Relaxed structures from a DFT study of Ag on Al's site in InAl7N8 (Cm)

They can include metastable forms and reference structures, such as a clean host or a free molecule. Learned potentials proposed many of the starting structures, and made any amorphous part.

A periodic cell (AgAl27In4N32, atomic moments summing to 1.5 μB), relaxed in r2SCAN:
64
Lattice="-5.0701 6.3149 5.4776 5.0701 6.3149 -5.4776 -5.1002 6.3149 -5.4806" pbc="T T T"
Al -0.03 10.971 -8.192
N -0.745 9.422 -7.448
Al -2.622 9.467 -7.32
Al -2.526 12.591 -7.281
Al -2.694 15.809 -7.302
N -0.65 12.357 -7.13
In -5.083 6.326 -5.462
N -2.975 6.32 -5.478
Al -0.035 6.315 -5.459
N 1.907 6.313 -5.453
N -3.163 9.479 -5.46
In -0.027 9.505 -5.501
N 2.075 9.495 -5.48
N -2.998 12.63 -5.454
Al -0.032 12.585 -5.387
Al -5.121 15.796 -5.423
N -3.18 15.79 -5.438
N -5.837 8.074 -4.66
Al -2.507 7.898 -4.564
N -0.634 7.792 -4.482
Al 2.483 7.911 -4.537
N -5.75 10.972 -4.488
Al -2.551 11.054 -4.515
Al -2.55 14.207 -4.523
N -5.762 14.327 -4.467
N -5.759 17.266 -4.459
N -0.688 11.137 -4.408
Al -5.095 11.098 -2.755
N -3.184 4.708 -2.723
N 1.884 4.743 -2.721
Al -0.02 4.752 -2.749
Ag -5.121 7.85 -2.657
N -2.934 7.901 -2.714
Al -0.017 7.872 -2.727
N 1.911 7.865 -2.702
N -3.189 11.036 -2.705
Al -0.023 11.076 -2.696
Al -5.098 14.216 -2.731
N -3.184 14.223 -2.715
N -0.704 6.304 -1.97
N -5.914 9.695 -1.913
N -0.721 12.639 -1.943
Al -2.504 3.156 -1.827
N -0.586 3.174 -1.848
Al -2.589 6.275 -1.809
Al -2.463 9.504 -1.806
N -0.549 9.476 -1.793
Al -7.591 12.635 -1.837
Al -2.604 12.637 -1.818
N -5.67 12.655 -1.824
Al -0.007 3.219 -0.011
N -3.151 6.314 0.037
In 0.005 6.345 -0.017
In -5.075 9.458 -0.027
N -2.966 9.477 0.007
Al -7.615 11.054 0.949
Al -2.533 4.738 0.959
N -5.741 7.778 1.009
Al -2.538 7.896 0.956
Al -2.54 11.057 0.958
N -5.738 11.162 0.991
N -3.197 4.775 2.758
Al -5.095 7.882 2.755
N -3.185 7.877 2.761

A periodic cell (AgAl27In4N32, charge +2, atomic moments summing to 1.5 μB), relaxed in r2SCAN:
64
Lattice="-5.0701 6.3149 5.4776 5.0701 6.3149 -5.4776 -5.1002 6.3149 -5.4806" pbc="T T T"
Al -0.012 10.963 -8.222
N -0.741 9.445 -7.434
Al -2.626 9.462 -7.317
Al -2.581 12.595 -7.29
Al -2.748 15.799 -7.295
N -0.663 12.423 -7.177
N -2.983 6.319 -5.474
Al -0.027 6.309 -5.46
N 1.912 6.305 -5.452
N -3.162 9.471 -5.454
In -0.01 9.492 -5.488
N 2.103 9.478 -5.469
Al -5.084 9.555 -5.494
N -2.99 12.627 -5.458
Al -0.015 12.604 -5.375
Al -5.123 15.793 -5.427
N -3.18 15.787 -5.437
Al -2.496 7.896 -4.579
N -5.846 8.075 -4.583
N -0.629 7.783 -4.483
Al 2.43 7.888 -4.519
N -5.745 10.97 -4.485
Al -2.552 11.05 -4.519
Al -2.557 14.206 -4.518
N -5.761 14.331 -4.463
N -5.759 17.276 -4.471
N -0.68 11.147 -4.434
Al -5.072 11.115 -2.773
N -3.184 4.707 -2.718
Al -0.015 4.74 -2.735
N 1.887 4.736 -2.722
Ag -5.124 7.929 -2.678
N -2.941 7.895 -2.715
Al -0.028 7.87 -2.724
N 1.894 7.862 -2.698
N -3.181 11.029 -2.705
Al -0.017 11.076 -2.71
Al -5.094 14.22 -2.73
N -3.188 14.222 -2.712
N -0.704 6.299 -1.971
N -0.722 12.646 -1.953
N -5.92 9.652 -1.932
Al -2.502 3.146 -1.829
N -0.584 3.159 -1.829
Al -2.577 6.255 -1.798
Al -2.444 9.515 -1.8
N -0.54 9.48 -1.801
Al -7.596 12.635 -1.836
N -5.674 12.64 -1.817
Al -2.611 12.64 -1.82
N -3.154 6.311 0.031
In 0.006 6.35 -0.014
In -5.07 9.47 -0.004
N -2.97 9.472 0.003
In -10.153 12.634 -0.009
Al -7.629 11.048 0.95
Al -2.525 4.74 0.96
N -5.743 7.788 1.007
Al -2.536 7.891 0.959
Al -2.539 11.051 0.958
N -5.745 11.159 0.997
N -3.185 4.769 2.759
Al -5.082 7.887 2.754
N -3.178 7.874 2.76

A periodic cell (AgAl27In4N32, charge +4), relaxed in r2SCAN:
64
Lattice="-5.0701 6.3149 5.4776 5.0701 6.3149 -5.4776 -5.1002 6.3149 -5.4806" pbc="T T T"
Al -0.03 11.036 -8.149
N -0.74 9.465 -7.451
Al -2.604 9.467 -7.335
Al -2.578 12.598 -7.247
Al -3.338 15.778 -7.226
N -0.717 12.427 -7.102
In -0.044 9.592 -5.53
In -5.1 12.705 -5.478
N 1.889 6.281 -5.448
N -2.939 6.356 -5.431
N -3.138 9.479 -5.442
N 2.081 9.473 -5.433
N -3.018 12.636 -5.408
Al -0.031 12.603 -5.357
N -3.201 15.798 -5.369
Al -5.151 15.819 -5.28
N -0.499 7.794 -4.524
Al -2.411 7.925 -4.546
Al 1.931 7.874 -4.508
Al -2.527 11.075 -4.504
Al -2.557 14.211 -4.486
N -5.724 10.934 -4.436
N -0.684 11.165 -4.383
N -5.781 14.328 -4.414
N -5.772 17.346 -4.405
N -6.001 8.547 -3.496
Al -4.923 11.321 -2.856
Al 0.004 4.727 -2.766
N -3.186 4.73 -2.686
N 1.88 4.736 -2.704
Al -0.184 7.829 -2.693
N 1.797 7.839 -2.652
N -2.679 7.965 -2.683
N -3.122 11.053 -2.664
Al -0.013 11.17 -2.704
N -3.186 14.235 -2.678
Al -5.086 14.254 -2.695
Ag -4.692 7.758 -2.23
N -0.671 6.227 -1.939
N -0.707 12.697 -1.904
Al -2.519 3.164 -1.798
N -0.594 3.178 -1.832
Al -2.517 6.251 -1.772
Al -2.347 9.549 -1.769
Al -7.587 12.64 -1.821
N -5.674 12.625 -1.823
Al -2.575 12.688 -1.779
N -0.368 9.532 -1.727
Al 0.112 3.4 -0.142
In -5.01 9.438 0.029
N -2.911 9.488 0.017
In -10.081 12.576 -0.02
Al -5.119 12.577 -0.012
N -3.134 6.299 0.063
N -0.853 1.829 0.888
Al -2.532 4.723 1
N -5.742 7.799 1.023
Al -2.54 7.875 0.989
Al -7.623 11.052 0.993
N -5.748 11.121 0.951
Al -2.541 11.083 1.002
N -3.163 4.761 2.804
Al -5.071 7.911 2.775
N -3.178 7.871 2.782

A periodic cell (AgAl27In4N32, charge -4), relaxed in r2SCAN:
64
Lattice="-5.0701 6.3149 5.4776 5.0701 6.3149 -5.4776 -5.1002 6.3149 -5.4806" pbc="T T T"
Al -0.031 11.005 -8.173
N -0.746 9.416 -7.463
Al -2.615 9.476 -7.315
Al -2.521 12.613 -7.272
Al -2.724 15.814 -7.28
N -0.719 12.29 -7.088
N -3.149 9.476 -5.458
In -0.029 9.531 -5.505
N 2.075 9.507 -5.474
N 1.895 6.297 -5.447
In -5.038 6.352 -5.394
Al -5.123 9.476 -5.448
N -3.002 12.641 -5.435
Al -0.052 12.619 -5.413
Al -5.148 15.806 -5.406
N -3.22 15.778 -5.399
N -0.582 7.779 -4.521
Al -2.463 7.892 -4.539
Al 2.49 7.908 -4.518
N -5.751 10.945 -4.469
Al -2.553 11.064 -4.506
Al -2.561 14.205 -4.499
N -5.769 14.323 -4.456
N -0.696 11.16 -4.385
N -5.759 17.264 -4.431
N -3.169 4.712 -2.716
Al -0.007 4.731 -2.746
N 1.883 4.742 -2.719
N -2.739 7.933 -2.73
Al -0.092 7.87 -2.723
N 1.851 7.867 -2.693
N -3.187 11.042 -2.695
Al -5.115 11.057 -2.72
Al -0.034 11.098 -2.676
Al -5.094 14.217 -2.73
N -3.185 14.233 -2.685
Ag -5.007 7.896 -2.579
N -0.687 6.262 -1.957
N -0.725 12.632 -1.902
Al -2.493 3.167 -1.806
N -0.577 3.172 -1.829
Al -2.584 6.327 -1.834
Al -2.455 9.486 -1.807
N -0.519 9.508 -1.772
N -6.036 9.812 -1.838
Al -7.568 12.615 -1.836
Al -2.598 12.633 -1.798
N -5.65 12.674 -1.839
In -5.049 9.37 -0.098
N -3.14 6.315 0.039
In 0.002 6.322 -0.002
N -2.888 9.496 0.025
N -7.958 12.621 -0.004
Al -5.11 12.593 0.01
N -0.786 1.734 0.806
Al -7.577 11.034 0.948
Al -2.531 4.734 0.97
Al -2.542 7.904 0.958
N -5.705 11.117 1.003
Al -2.528 11.064 0.97
N -5.774 7.754 1.077
N -3.23 4.797 2.745
Al -5.103 7.868 2.794
N -3.184 7.873 2.773

A periodic cell (AgAl27In4N32, charge -4, atomic moments summing to 1.2 μB), relaxed in r2SCAN:
64
Lattice="-5.0701 6.3149 5.4776 5.0701 6.3149 -5.4776 -5.1002 6.3149 -5.4806" pbc="T T T"
Al -0.029 11.032 -8.196
N -0.741 9.433 -7.493
Al -2.613 9.473 -7.322
Al -2.524 12.617 -7.263
Al -2.733 15.812 -7.274
N -0.722 12.29 -7.082
N -3.104 9.513 -5.457
In -0.077 9.543 -5.525
N 2.011 9.514 -5.484
N 1.849 6.297 -5.448
In -4.994 6.515 -5.423
Al -5.104 9.379 -5.433
N -3.02 12.65 -5.421
Al -5.151 15.841 -5.412
N -3.225 15.762 -5.391
Al -2.495 7.869 -4.569
N -0.589 7.786 -4.535
Al 2.383 7.907 -4.504
N -5.731 10.921 -4.493
Al -2.538 11.08 -4.5
Al -2.559 14.207 -4.477
N -5.749 14.327 -4.478
N -5.709 17.354 -4.472
N -0.678 11.18 -4.41
N -3.169 4.714 -2.72
Al 0.009 4.713 -2.742
N 1.901 4.745 -2.717
N -2.709 7.923 -2.739
Al -0.126 7.868 -2.728
N 1.807 7.862 -2.659
Al -5.121 11.044 -2.731
N -3.199 11.035 -2.701
Al -0.044 11.097 -2.69
Al -5.094 14.225 -2.744
N -3.198 14.237 -2.674
Ag -4.992 7.904 -2.592
N -0.676 6.248 -1.957
N -0.775 12.588 -1.906
N -5.641 12.677 -1.877
Al -2.503 3.17 -1.798
N -0.596 3.183 -1.81
Al -2.573 6.32 -1.835
Al -2.457 9.484 -1.809
N -0.523 9.509 -1.783
N -6.059 9.854 -1.81
Al -7.556 12.598 -1.846
Al -2.627 12.626 -1.786
In -5.007 9.289 -0.119
N -3.106 6.298 0.042
In -0.006 6.308 -0.007
N -2.827 9.53 0.037
N -7.829 12.541 -0.008
Al -5.168 12.564 0.004
Al -5.1 6.36 0.064
N -0.923 1.775 0.925
Al -2.53 7.91 0.94
Al -7.534 10.985 0.95
Al -2.519 4.709 0.967
N -5.661 11.052 1.007
Al -2.498 11.105 0.964
N -5.788 7.748 1.155
N -3.24 4.791 2.731
N -3.159 7.869 2.753
Al -5.09 7.848 2.88

A periodic cell (AgAl27In4N32, charge -1, atomic moments summing to 0.8 μB), relaxed in r2SCAN:
64
Lattice="-5.0701 6.3149 5.4776 5.0701 6.3149 -5.4776 -5.1002 6.3149 -5.4806" pbc="T T T"
Al -0.041 11.001 -8.187
N -0.745 9.423 -7.464
Al -2.621 9.475 -7.328
Al -2.524 12.605 -7.289
Al -2.716 15.806 -7.309
N -0.695 12.352 -7.132
In -5.084 6.348 -5.452
N -2.969 6.329 -5.479
Al -0.026 6.309 -5.475
N 1.907 6.307 -5.465
N -3.162 9.48 -5.469
In -0.033 9.52 -5.515
N 2.063 9.511 -5.491
N -3.007 12.64 -5.448
Al -0.045 12.591 -5.421
Al -5.12 15.806 -5.424
N -3.187 15.795 -5.431
N -0.602 7.791 -4.522
Al -2.479 7.906 -4.541
Al 2.462 7.918 -4.537
N -5.755 10.97 -4.494
Al -2.556 11.06 -4.52
Al -2.551 14.212 -4.528
N -5.767 14.332 -4.475
N -5.759 17.274 -4.463
N -0.693 11.148 -4.41
Al -0.009 4.744 -2.758
Al -5.105 11.078 -2.757
N -3.185 4.725 -2.729
N 1.885 4.739 -2.738
Ag -5.04 7.897 -2.688
N -2.82 7.925 -2.726
Al -0.064 7.874 -2.737
N 1.872 7.869 -2.709
N -3.192 11.04 -2.708
Al -0.02 11.089 -2.7
Al -5.098 14.218 -2.74
N -3.184 14.23 -2.717
N -0.678 6.279 -1.97
N -0.588 3.171 -1.855
N -5.958 9.698 -1.916
N -0.72 12.647 -1.943
Al -2.507 3.171 -1.832
Al -2.567 6.317 -1.84
Al -2.444 9.49 -1.829
N -0.523 9.502 -1.787
Al -7.594 12.637 -1.84
Al -2.604 12.639 -1.824
N -5.674 12.654 -1.839
In -5.079 9.45 -0.061
Al -0.014 3.206 -0.008
N -3.151 6.323 0.018
In 0.005 6.342 -0.024
N -2.965 9.481 -0.007
N -0.776 1.761 0.809
Al -2.538 4.748 0.946
Al -2.543 7.901 0.94
Al -7.609 11.06 0.946
Al -2.538 11.058 0.947
N -5.741 7.781 1.003
N -5.732 11.155 0.981
N -3.202 4.788 2.744
Al -5.095 7.883 2.748
N -3.184 7.88 2.751

A periodic cell (AgAl27In4N32, charge +1, atomic moments summing to 0.8 μB), relaxed in r2SCAN:
64
Lattice="-5.0701 6.3149 5.4776 5.0701 6.3149 -5.4776 -5.1002 6.3149 -5.4806" pbc="T T T"
Al -0.02 10.964 -8.194
N -0.741 9.426 -7.438
Al -2.62 9.462 -7.315
Al -2.539 12.594 -7.287
Al -2.734 15.804 -7.306
N -0.638 12.398 -7.151
In -5.086 6.339 -5.457
N -2.982 6.318 -5.473
Al -0.028 6.312 -5.46
N -3.161 9.475 -5.453
In -0.023 9.504 -5.492
N 2.081 9.493 -5.476
N -2.987 12.629 -5.459
N 1.915 6.313 -5.45
Al -0.018 12.589 -5.383
Al -5.121 15.798 -5.423
N -3.177 15.789 -5.441
Al -2.505 7.894 -4.563
N -5.842 8.102 -4.602
N -0.635 7.784 -4.483
Al 2.449 7.914 -4.527
N -5.748 10.981 -4.494
Al -2.548 11.053 -4.516
Al -2.548 14.206 -4.522
N -5.76 14.332 -4.466
N -5.755 17.275 -4.458
N -0.684 11.146 -4.412
Al -5.084 11.109 -2.777
N -3.181 4.7 -2.722
Al -0.011 4.739 -2.743
N 1.892 4.738 -2.719
Ag -5.143 7.893 -2.673
N -2.943 7.878 -2.707
Al -0.029 7.864 -2.726
N 1.898 7.862 -2.701
N -3.186 11.03 -2.704
Al -0.023 11.078 -2.697
Al -5.098 14.215 -2.73
N -3.186 14.219 -2.717
N -0.699 6.291 -1.975
N -5.925 9.66 -1.959
N -0.72 12.649 -1.936
Al -2.507 3.147 -1.826
N -0.587 3.164 -1.834
Al -2.579 6.258 -1.804
Al -2.457 9.5 -1.807
N -0.547 9.476 -1.795
Al -7.598 12.635 -1.834
N -5.675 12.638 -1.82
Al -2.61 12.638 -1.818
Al 0.006 3.242 -0.012
N -3.148 6.314 0.035
In 0.012 6.354 -0.024
In -5.079 9.457 -0.036
N -2.973 9.476 0.002
Al -7.621 11.05 0.95
Al -2.531 4.742 0.958
N -5.736 7.782 1.007
Al -2.537 7.894 0.956
Al -2.538 11.054 0.959
N -5.738 11.152 0.987
N -3.195 4.774 2.759
Al -5.085 7.887 2.756
N -3.179 7.876 2.76

A periodic cell (AgAl27In4N32, charge +1, atomic moments summing to 2.3 μB), relaxed in r2SCAN:
64
Lattice="-5.0701 6.3149 5.4776 5.0701 6.3149 -5.4776 -5.1002 6.3149 -5.4806" pbc="T T T"
Al -0.02 10.97 -8.22
N -0.746 9.448 -7.437
Al -2.63 9.465 -7.319
Al -2.579 12.602 -7.289
Al -2.717 15.805 -7.289
N -0.672 12.413 -7.17
N -2.978 6.319 -5.477
Al -0.037 6.31 -5.452
N 1.903 6.305 -5.456
N -3.165 9.472 -5.458
In -0.009 9.489 -5.495
N 2.097 9.481 -5.475
N -2.993 12.628 -5.457
Al -0.022 12.608 -5.379
Al -5.124 15.791 -5.426
N -3.185 15.791 -5.433
Al -2.5 7.895 -4.576
N -5.842 8.037 -4.643
N -0.632 7.789 -4.479
Al 2.457 7.888 -4.531
N -5.748 10.959 -4.478
Al -2.555 11.051 -4.52
Al -2.555 14.209 -4.52
N -5.762 14.327 -4.462
N -5.761 17.27 -4.469
N -0.684 11.143 -4.443
Al -5.085 11.1 -2.753
N -3.187 4.716 -2.717
N 1.884 4.741 -2.721
Al -0.02 4.75 -2.734
Ag -5.092 7.896 -2.678
N -2.932 7.907 -2.718
Al -0.022 7.875 -2.723
N 1.904 7.871 -2.703
N -3.187 11.031 -2.708
Al -0.02 11.076 -2.718
Al -5.098 14.223 -2.728
N -3.189 14.226 -2.713
N -0.699 6.307 -1.96
N -0.727 12.634 -1.966
N -5.914 9.675 -1.88
Al -2.502 3.151 -1.83
N -0.585 3.163 -1.835
Al -2.572 6.269 -1.802
Al -2.45 9.516 -1.8
N -0.543 9.483 -1.801
Al -7.593 12.635 -1.837
N -5.674 12.65 -1.818
Al -2.61 12.637 -1.823
Al 0.003 3.216 -0.006
N -3.154 6.313 0.03
In 0.004 6.339 -0.005
In -5.063 9.476 0.017
N -2.962 9.473 0.006
Al -2.528 4.734 0.96
N -5.745 7.785 1.006
Al -2.535 7.894 0.959
Al -7.618 11.054 0.951
Al -2.54 11.055 0.956
N -5.744 11.168 1.009
N -3.189 4.77 2.758
Al -5.092 7.88 2.753
N -3.183 7.875 2.76
In -5.05 6.304 5.453

A periodic cell (AgAl27In4N32, charge +3, atomic moments summing to 0.7 μB), relaxed in r2SCAN:
64
Lattice="-5.0701 6.3149 5.4776 5.0701 6.3149 -5.4776 -5.1002 6.3149 -5.4806" pbc="T T T"
Al -0.042 11.023 -8.143
N -0.74 9.45 -7.432
Al -2.612 9.466 -7.321
Al -2.586 12.601 -7.261
Al -3.331 15.759 -7.255
N -0.741 12.409 -7.103
In -0.017 9.546 -5.499
N 2.095 9.486 -5.451
N 1.906 6.294 -5.45
In -5.074 6.351 -5.431
N -2.988 6.352 -5.439
N -3.157 9.484 -5.448
N -3.013 12.638 -5.416
Al -0.051 12.586 -5.361
N -3.194 15.792 -5.39
Al -5.145 15.832 -5.296
N -0.579 7.778 -4.551
Al -2.447 7.923 -4.559
Al 2.212 7.881 -4.506
N -5.95 8.225 -4.465
N -5.736 10.986 -4.478
Al -2.536 11.064 -4.517
Al -2.558 14.209 -4.493
N -0.686 11.148 -4.376
N -5.783 14.339 -4.424
N -5.773 17.344 -4.407
N -5.922 8.726 -3.323
Al -4.952 11.275 -2.871
Al 0.004 4.711 -2.766
N -3.192 4.726 -2.699
N 1.879 4.726 -2.714
Al -0.19 7.814 -2.744
N 1.772 7.823 -2.685
N -2.655 7.968 -2.696
N -3.137 11.047 -2.674
Al -0.013 11.172 -2.689
Al -5.099 14.24 -2.699
N -3.196 14.23 -2.687
Ag -4.645 7.713 -2.16
N -0.667 6.215 -1.957
N -0.71 12.7 -1.885
Al -2.518 3.161 -1.812
N -0.597 3.168 -1.831
Al -2.503 6.246 -1.79
Al -2.343 9.544 -1.783
Al -7.596 12.631 -1.814
N -5.675 12.601 -1.825
Al -2.585 12.677 -1.79
N -0.367 9.532 -1.734
Al 0.06 3.325 -0.086
N -3.145 6.307 0.048
In 0.008 6.403 -0.021
In -5.021 9.43 0.016
N -2.916 9.491 0.006
Al -5.094 12.598 -0.004
N -5.752 11.124 0.939
Al -2.532 4.735 0.982
N -5.744 7.791 1.027
Al -2.542 7.88 0.98
Al -7.635 11.059 0.973
Al -2.541 11.08 0.995
N -3.163 4.758 2.79
Al -5.073 7.907 2.779
N -3.176 7.866 2.777

A periodic cell (AgAl55In8N64, charge -2), relaxed in r2SCAN:
128
Lattice="-10.1702 -6.3149 -0.003 10.1702 -6.3149 0.003 0.0301 -6.3149 10.9582" pbc="T T T"
In -5.045 -9.491 0.007
Al -0.026 -9.477 0.041
N 1.924 -9.474 0.019
In -10.154 -6.315 0.013
N -8.035 -6.315 0.004
Al -5.087 -6.314 0.032
N -3.143 -6.315 0.025
In -0.023 -6.315 0.001
N 2.084 -6.315 0.001
Al 5.056 -6.315 0.044
N 7.007 -6.315 0.019
Al -0.026 -3.152 0.041
N 1.923 -3.156 0.019
In -5.045 -3.138 0.007
Al -7.597 -7.902 0.949
Al 2.522 -7.891 0.95
Al 2.522 -4.739 0.95
Al -2.536 -11.037 0.964
Al 2.573 -11.042 0.952
N -0.646 -10.938 1.019
N -0.663 -8.009 1.021
Al -2.549 -7.902 0.967
Al 7.634 -7.907 0.967
N -5.72 -7.786 1.001
N 4.379 -7.777 0.992
N 4.378 -4.852 0.991
N -5.72 -4.843 1.001
Al -2.549 -4.727 0.967
N -0.663 -4.62 1.021
N -0.646 -1.692 1.02
N -3.312 -10.792 2.597
N 6.859 -8.153 2.6
N 1.949 -10.983 2.733
N -8.221 -7.962 2.729
Al 5.058 -7.9 2.735
Al 5.058 -4.729 2.735
Al 5.06 -11.073 2.769
Al 0.026 -11.032 2.765
Al -10.144 -7.912 2.762
Al -5.11 -7.872 2.766
Al -0.015 -7.912 2.764
N 1.896 -7.904 2.765
N -3.187 -7.836 2.774
N -3.187 -4.794 2.774
Al -0.015 -4.718 2.764
N 1.896 -4.726 2.765
Ag -2.403 -12.629 3.548
N -0.709 -9.469 3.521
N -5.851 -6.315 3.515
N 4.365 -6.315 3.505
N -0.709 -3.161 3.521
Al -2.614 -9.461 3.634
Al 7.557 -9.483 3.637
N -0.123 -12.63 3.699
Al 2.367 -12.63 3.656
Al -7.577 -9.478 3.656
N -5.685 -9.462 3.684
Al 2.593 -9.466 3.659
N 4.485 -9.482 3.686
Al -2.502 -6.315 3.663
N -0.576 -6.315 3.673
Al 2.488 -6.315 3.651
In -5.012 -12.629 5.437
Al 0.038 -12.629 5.543
In 5.077 -12.63 5.458
N -8.045 -9.474 5.492
Al -5.087 -9.483 5.514
N -3.135 -9.465 5.512
In 0.012 -9.478 5.472
N 2.125 -9.471 5.494
Al 5.084 -9.461 5.517
N 7.035 -9.479 5.515
In 10.182 -9.467 5.475
N -2.967 -6.315 5.495
Al -0.011 -6.314 5.518
N 1.936 -6.315 5.506
N 2.004 -12.629 5.572
N -2.996 -12.629 5.757
Al 2.583 -14.216 6.449
Al -7.598 -11.052 6.428
Al 7.641 -11.053 6.436
Al 2.584 -11.042 6.449
Al -2.53 -7.891 6.433
Al 2.572 -7.892 6.431
Al -2.511 -14.209 6.462
N -0.62 -14.103 6.51
N -0.62 -11.156 6.511
Al -2.511 -11.05 6.462
N -5.733 -10.945 6.489
N 4.46 -10.929 6.504
N -5.711 -8.014 6.501
N 4.437 -7.999 6.492
N -0.646 -7.779 6.498
N -0.646 -4.851 6.498
Al 0.021 -14.195 8.242
N -8.24 -11.073 8.241
Al 0.021 -11.064 8.242
Al -5.062 -11.032 8.225
Al 5.101 -11.03 8.242
N 7.017 -11.039 8.248
Al -5.069 -7.914 8.239
N -3.154 -7.906 8.245
Al 0.015 -7.873 8.236
N 1.93 -7.872 8.244
Al 5.109 -7.913 8.227
Al 0.014 -4.757 8.236
N -3.154 -14.252 8.276
N 1.935 -14.197 8.257
N 1.935 -11.063 8.257
N -3.154 -11.007 8.276
N -0.688 -12.63 8.998
N -5.77 -9.476 9.007
N 4.4 -9.469 9.01
N -0.684 -6.315 9.01
Al -2.464 -15.79 9.13
N -0.541 -15.793 9.143
Al 2.515 -15.791 9.138
Al -7.546 -12.63 9.131
N -5.627 -12.63 9.138
Al -2.583 -12.63 9.122
Al 2.609 -12.63 9.139
N 4.528 -12.629 9.143
Al 7.593 -12.63 9.143
Al -2.464 -9.469 9.13
N -0.541 -9.466 9.143
Al 2.515 -9.469 9.138
N -2.911 -15.776 10.932
N -2.911 -9.483 10.932

A periodic cell (AgAl55In8N64, atomic moments summing to 1.5 μB), relaxed in r2SCAN:
128
Lattice="-10.1702 -6.3149 -0.003 10.1702 -6.3149 0.003 0.0301 -6.3149 10.9582" pbc="T T T"
Al -0.026 -9.481 0.041
N 1.921 -9.48 0.025
N -8.039 -6.315 0.004
Al -5.097 -6.315 0.032
N -3.149 -6.315 0.027
In -0.02 -6.315 0.004
N 2.087 -6.315 0.001
Al 5.046 -6.315 0.026
N 7.004 -6.315 0.013
Al -0.025 -3.148 0.041
N 1.921 -3.149 0.026
Al -2.535 -11.044 0.912
Al -7.607 -7.894 0.95
Al 2.519 -7.893 0.943
Al 7.634 -7.903 0.916
Al 2.519 -4.737 0.944
Al 2.563 -11.05 0.953
N -0.657 -10.948 1.026
N -0.662 -8.015 1.02
Al -2.542 -7.897 0.956
N -5.731 -7.783 1.007
N 4.383 -7.777 0.986
N 4.384 -4.852 0.987
N -5.731 -4.847 1.007
Al -2.543 -4.732 0.955
N -0.662 -4.614 1.02
N -0.658 -1.681 1.026
N -3.288 -10.888 2.615
N 6.88 -8.06 2.617
Al 5.019 -7.893 2.723
Al 5.019 -4.737 2.724
Al 0.024 -11.016 2.757
N 1.932 -11.023 2.759
N -8.24 -7.921 2.756
Al -5.096 -7.873 2.755
N -3.179 -7.861 2.766
Al -0.014 -7.912 2.76
N 1.902 -7.912 2.765
Al -5.096 -4.757 2.755
N -3.18 -4.77 2.765
Al -0.014 -4.716 2.76
N 1.902 -4.717 2.765
Al 0.023 -1.612 2.757
N -0.71 -9.478 3.528
N -5.799 -6.315 3.522
N 4.373 -6.316 3.512
N -0.711 -3.151 3.527
Ag -2.478 -12.633 3.647
Al -2.6 -9.45 3.648
Al 7.569 -9.495 3.649
N -0.309 -12.628 3.724
Al 2.478 -12.629 3.665
Al -7.579 -9.472 3.658
N -5.671 -9.467 3.666
Al 2.591 -9.471 3.661
N 4.499 -9.478 3.668
Al -2.494 -6.315 3.654
N -0.571 -6.314 3.666
Al 2.479 -6.314 3.654
In -5.042 -12.63 5.454
N 1.996 -12.629 5.542
In -10.142 -9.474 5.476
N -8.032 -9.474 5.489
Al -5.085 -9.477 5.51
N -3.129 -9.478 5.505
In 0.028 -9.471 5.479
N 2.138 -9.47 5.491
Al 5.086 -9.467 5.513
N 7.042 -9.467 5.507
In -5.067 -6.315 5.474
N -2.951 -6.315 5.484
Al -0.006 -6.314 5.517
N 1.945 -6.315 5.505
Al 0.054 -12.629 5.581
N -2.968 -12.628 5.743
Al 2.586 -14.219 6.45
Al -7.598 -11.054 6.433
Al 7.652 -11.055 6.433
Al 2.586 -11.039 6.45
Al -2.519 -7.889 6.43
Al 2.572 -7.89 6.436
Al -2.492 -14.24 6.49
N -0.616 -14.106 6.513
N -0.615 -11.153 6.514
Al -2.492 -11.018 6.491
N -5.72 -10.944 6.485
N 4.46 -10.93 6.495
N -5.711 -8.013 6.493
N 4.45 -8 6.488
N -0.64 -7.779 6.495
N -0.64 -4.85 6.495
N -8.24 -11.072 8.239
Al -5.068 -11.032 8.232
Al 5.099 -11.031 8.237
N 7.016 -11.037 8.239
Al -5.072 -7.913 8.234
N -3.155 -7.907 8.237
Al 0.016 -7.873 8.236
N 1.93 -7.872 8.242
Al 5.102 -7.912 8.234
Al 0.015 -4.756 8.236
N -3.156 -14.246 8.274
Al 0.024 -14.196 8.253
N 1.934 -14.196 8.253
Al 0.024 -11.063 8.254
N 1.935 -11.063 8.253
N -3.155 -11.013 8.275
N -0.689 -12.629 9.002
N -5.775 -9.474 8.999
N 4.395 -9.47 9.001
N -0.687 -6.315 9.006
Al -2.467 -15.797 9.132
N -0.547 -15.794 9.149
Al 2.51 -15.794 9.136
Al -7.549 -12.629 9.13
N -5.629 -12.629 9.138
Al -2.579 -12.63 9.132
Al 2.607 -12.63 9.137
N 4.526 -12.629 9.135
Al 7.592 -12.63 9.128
Al -2.467 -9.462 9.132
N -0.547 -9.464 9.149
Al 2.51 -9.466 9.136
N -2.93 -15.778 10.943
N -2.93 -9.482 10.941
In -10.117 -12.63 10.954
In -5.041 -9.465 10.952
In 5.129 -9.48 10.955
